Relaxed structures: Na2HgSiS4

A uniaxial stress strained Na2HgSiS4 along [110]. Positive strain is tensile. Indices refer to the conventional cell of the ordered crystal (I-42m). The atoms and the rest of the lattice relaxed, so that the only stress is the imposed one.

Na2HgSiS4 (I-42m), relaxed in HSE06 (our DFT code):
{"group": "I-42m", "cell": {"a": 5.537, "c": 12.741}, "sites": [["Hg", "2a", 0, 0, 0], ["Na", "4d", 0, 0.5, 0.25], ["S", "8i", 0.2144, 0.2144, 0.6032], ["Si", "2b", 0, 0, 0.5]]}

Na2HgSiS4 (I-42m), relaxed in LDA (GPAW):
{"group": "I-42m", "cell": {"a": 5.42, "c": 12.605}, "sites": [["Hg", "2a", 0, 0, 0], ["Na", "4d", 0, 0.5, 0.25], ["S", "8i", 0.2168, 0.2168, 0.605], ["Si", "2b", 0, 0, 0.5]]}

Na2HgSiS4 (I-42m), relaxed in optPBE-vdW (VASP):
{"group": "I-42m", "cell": {"a": 5.621, "c": 12.681}, "sites": [["Hg", "2a", 0, 0, 0], ["Na", "4d", 0, 0.5, 0.25], ["S", "8i", 0.2118, 0.2118, 0.6057], ["Si", "2b", 0, 0, 0.5]]}

Na2HgSiS4 (I-42m), relaxed in HISS (our DFT code):
{"group": "I-42m", "cell": {"a": 5.494, "c": 12.746}, "sites": [["Hg", "2a", 0, 0, 0], ["Na", "4d", 0, 0.5, 0.25], ["S", "8i", 0.2149, 0.2149, 0.6025], ["Si", "2b", 0, 0, 0.5]]}

Na2HgSiS4 (I-42m), relaxed in AM05 (SIESTA):
{"group": "I-42m", "cell": {"a": 5.507, "c": 12.793}, "sites": [["Hg", "2a", 0, 0, 0], ["Na", "4d", 0, 0.5, 0.25], ["S", "8i", 0.2167, 0.2167, 0.604], ["Si", "2b", 0, 0, 0.5]]}

Na2HgSiS4 (I-42m), -1.5% uniaxial strain along [110], relaxed in HSE06 (our DFT code):
{"group": "Fmm2", "cell": {"a": 7.713, "b": 7.837, "c": 12.818}, "sites": [["Hg", "4a", 0, 0, 0.9992], ["Na", "8b", 0.25, 0.25, 0.2494], ["S", "8c", 0, 0.2138, 0.3973], ["S", "8d", 0.2156, 0, 0.6037], ["Si", "4a", 0, 0, 0.4999]]}

Na2HgSiS4 (I-42m), -1.5% uniaxial strain along [110], relaxed in PBEsol (our DFT code):
{"group": "Fmm2", "cell": {"a": 7.64, "b": 7.761, "c": 12.858}, "sites": [["Hg", "4a", 0, 0, 0.9986], ["Na", "8b", 0.25, 0.25, 0.2495], ["S", "8c", 0, 0.2152, 0.3969], ["S", "8d", 0.2171, 0, 0.6042], ["Si", "4a", 0, 0, 0.5002]]}

Na2HgSiS4 (I-42m), -1.5% uniaxial strain along [110], relaxed in r2SCAN (our DFT code):
{"group": "Fmm2", "cell": {"a": 7.714, "b": 7.838, "c": 12.785}, "sites": [["Hg", "4a", 0, 0, 0.9987], ["Na", "8b", 0.25, 0.25, 0.2495], ["S", "8c", 0, 0.2132, 0.3967], ["S", "8d", 0.2152, 0, 0.6045], ["Si", "4a", 0, 0, 0.5002]]}

Na2HgSiS4 (I-42m), -1.5% uniaxial strain along [110], relaxed in LDA (GPAW):
{"group": "Fmm2", "cell": {"a": 7.551, "b": 7.672, "c": 12.688}, "sites": [["Hg", "4a", 0, 0, 0.9982], ["Na", "8b", 0.25, 0.25, 0.2495], ["S", "8c", 0, 0.2159, 0.3956], ["S", "8d", 0.2181, 0, 0.6056], ["Si", "4a", 0, 0, 0.5004]]}

Na2HgSiS4 (I-42m), -1.5% uniaxial strain along [110], relaxed in HISS (our DFT code):
{"group": "Fmm2", "cell": {"a": 7.654, "b": 7.777, "c": 12.824}, "sites": [["Hg", "4a", 0, 0, 0.9991], ["Na", "8b", 0.25, 0.25, 0.2494], ["S", "8c", 0, 0.2143, 0.398], ["S", "8d", 0.216, 0, 0.6031], ["Si", "4a", 0, 0, 0.5]]}

Na2HgSiS4 (I-42m), -3% uniaxial strain along [110], relaxed in HSE06 (our DFT code):
{"group": "Fmm2", "cell": {"a": 7.595, "b": 7.844, "c": 12.896}, "sites": [["Hg", "4a", 0, 0, 0.9975], ["Na", "8b", 0.25, 0.25, 0.2489], ["S", "8c", 0, 0.213, 0.3978], ["S", "8d", 0.2169, 0, 0.6044], ["Si", "4a", 0, 0, 0.5003]]}

Na2HgSiS4 (I-42m), -3% uniaxial strain along [110], relaxed in PBEsol (our DFT code):
{"group": "Fmm2", "cell": {"a": 7.523, "b": 7.768, "c": 12.936}, "sites": [["Hg", "4a", 0, 0, 0.9965], ["Na", "8b", 0.25, 0.25, 0.249], ["S", "8c", 0, 0.2142, 0.3974], ["S", "8d", 0.2187, 0, 0.6049], ["Si", "4a", 0, 0, 0.5008]]}

Na2HgSiS4 (I-42m), -3% uniaxial strain along [110], relaxed in r2SCAN (our DFT code):
{"group": "Fmm2", "cell": {"a": 7.597, "b": 7.846, "c": 12.863}, "sites": [["Hg", "4a", 0, 0, 0.9965], ["Na", "8b", 0.25, 0.25, 0.249], ["S", "8c", 0, 0.2122, 0.3973], ["S", "8d", 0.2169, 0, 0.6051], ["Si", "4a", 0, 0, 0.5008]]}

Na2HgSiS4 (I-42m), -3% uniaxial strain along [110], relaxed in LDA (GPAW):
{"group": "Fmm2", "cell": {"a": 7.436, "b": 7.68, "c": 12.768}, "sites": [["Hg", "4a", 0, 0, 0.9955], ["Na", "8b", 0.25, 0.25, 0.249], ["S", "8c", 0, 0.2147, 0.3962], ["S", "8d", 0.2199, 0, 0.6064], ["Si", "4a", 0, 0, 0.5012]]}

Na2HgSiS4 (I-42m), -3% uniaxial strain along [110], relaxed in HISS (our DFT code):
{"group": "Fmm2", "cell": {"a": 7.537, "b": 7.784, "c": 12.899}, "sites": [["Hg", "4a", 0, 0, 0.9972], ["Na", "8b", 0.25, 0.25, 0.249], ["S", "8c", 0, 0.2134, 0.3985], ["S", "8d", 0.2174, 0, 0.6038], ["Si", "4a", 0, 0, 0.5004]]}

Na2HgSiS4 (I-42m), -4.5% uniaxial strain along [110], relaxed in HSE06 (our DFT code):
{"group": "Fmm2", "cell": {"a": 7.478, "b": 7.85, "c": 12.97}, "sites": [["Hg", "4a", 0, 0, 0.9951], ["Na", "8b", 0.25, 0.25, 0.2485], ["S", "8c", 0, 0.2119, 0.3984], ["S", "8d", 0.2187, 0, 0.6051], ["Si", "4a", 0, 0, 0.501]]}

Na2HgSiS4 (I-42m), -4.5% uniaxial strain along [110], relaxed in PBEsol (our DFT code):
{"group": "Fmm2", "cell": {"a": 7.407, "b": 7.775, "c": 13.011}, "sites": [["Hg", "4a", 0, 0, 0.9935], ["Na", "8b", 0.25, 0.25, 0.2486], ["S", "8c", 0, 0.2128, 0.3981], ["S", "8d", 0.2208, 0, 0.6057], ["Si", "4a", 0, 0, 0.5018]]}

Na2HgSiS4 (I-42m), -4.5% uniaxial strain along [110], relaxed in r2SCAN (our DFT code):
{"group": "Fmm2", "cell": {"a": 7.479, "b": 7.854, "c": 12.939}, "sites": [["Hg", "4a", 0, 0, 0.9933], ["Na", "8b", 0.25, 0.25, 0.2486], ["S", "8c", 0, 0.2109, 0.3979], ["S", "8d", 0.2191, 0, 0.6059], ["Si", "4a", 0, 0, 0.5019]]}

Na2HgSiS4 (I-42m), -4.5% uniaxial strain along [110], relaxed in LDA (GPAW):
{"group": "Fmm2", "cell": {"a": 7.321, "b": 7.689, "c": 12.843}, "sites": [["Hg", "4a", 0, 0, 0.9923], ["Na", "8b", 0.25, 0.25, 0.2486], ["S", "8c", 0, 0.2131, 0.3969], ["S", "8d", 0.2222, 0, 0.6072], ["Si", "4a", 0, 0, 0.5024]]}

Na2HgSiS4 (I-42m), -4.5% uniaxial strain along [110], relaxed in optPBE-vdW (VASP):
{"group": "Fmm2", "cell": {"a": 7.592, "b": 7.97, "c": 12.926}, "sites": [["Hg", "4a", 0, 0, 0.9939], ["Na", "8b", 0.25, 0.25, 0.2484], ["S", "8c", 0, 0.2091, 0.3963], ["S", "8d", 0.2169, 0, 0.6075], ["Si", "4a", 0, 0, 0.5016]]}

Na2HgSiS4 (I-42m), -4.5% uniaxial strain along [110], relaxed in HISS (our DFT code):
{"group": "Fmm2", "cell": {"a": 7.421, "b": 7.791, "c": 12.971}, "sites": [["Hg", "4a", 0, 0, 0.9946], ["Na", "8b", 0.25, 0.25, 0.2485], ["S", "8c", 0, 0.2123, 0.3991], ["S", "8d", 0.2192, 0, 0.6045], ["Si", "4a", 0, 0, 0.5012]]}

Na2HgSiS4 (I-42m), -4.5% uniaxial strain along [110], relaxed in AM05 (SIESTA):
{"group": "Fmm2", "cell": {"a": 7.438, "b": 7.816, "c": 13.035}, "sites": [["Hg", "4a", 0, 0, 0.9931], ["Na", "8b", 0.25, 0.25, 0.2486], ["S", "8c", 0, 0.2133, 0.3977], ["S", "8d", 0.2217, 0, 0.6062], ["Si", "4a", 0, 0, 0.5019]]}

Na2HgSiS4 (I-42m), -4.5% uniaxial strain along [110], other dimensions held, relaxed in HSE06 (our DFT code):
{"group": "Fmm2", "cell": {"a": 7.478, "b": 7.83, "c": 12.74}, "sites": [["Hg", "4a", 0, 0, 0.9948], ["Na", "8b", 0.25, 0.25, 0.2485], ["S", "8c", 0, 0.2123, 0.3973], ["S", "8d", 0.2189, 0, 0.6062], ["Si", "4a", 0, 0, 0.5012]]}

Na2HgSiS4 (I-42m), -4.5% uniaxial strain along [110], other dimensions held, relaxed in PBEsol (our DFT code):
{"group": "Fmm2", "cell": {"a": 7.407, "b": 7.756, "c": 12.777}, "sites": [["Hg", "4a", 0, 0, 0.9932], ["Na", "8b", 0.25, 0.25, 0.2486], ["S", "8c", 0, 0.2131, 0.397], ["S", "8d", 0.2211, 0, 0.6068], ["Si", "4a", 0, 0, 0.502]]}

Na2HgSiS4 (I-42m), -4.5% uniaxial strain along [110], other dimensions held, relaxed in r2SCAN (our DFT code):
{"group": "Fmm2", "cell": {"a": 7.479, "b": 7.832, "c": 12.705}, "sites": [["Hg", "4a", 0, 0, 0.9929], ["Na", "8b", 0.25, 0.25, 0.2486], ["S", "8c", 0, 0.2112, 0.3968], ["S", "8d", 0.2194, 0, 0.6071], ["Si", "4a", 0, 0, 0.5021]]}

Na2HgSiS4 (I-42m), -4.5% uniaxial strain along [110], other dimensions held, relaxed in LDA (GPAW):
{"group": "Fmm2", "cell": {"a": 7.321, "b": 7.666, "c": 12.605}, "sites": [["Hg", "4a", 0, 0, 0.9921], ["Na", "8b", 0.25, 0.25, 0.2486], ["S", "8c", 0, 0.2134, 0.3957], ["S", "8d", 0.2224, 0, 0.6083], ["Si", "4a", 0, 0, 0.5026]]}

Na2HgSiS4 (I-42m), -4.5% uniaxial strain along [110], other dimensions held, relaxed in HISS (our DFT code):
{"group": "Fmm2", "cell": {"a": 7.421, "b": 7.77, "c": 12.746}, "sites": [["Hg", "4a", 0, 0, 0.9944], ["Na", "8b", 0.25, 0.25, 0.2485], ["S", "8c", 0, 0.2126, 0.398], ["S", "8d", 0.2194, 0, 0.6057], ["Si", "4a", 0, 0, 0.5014]]}
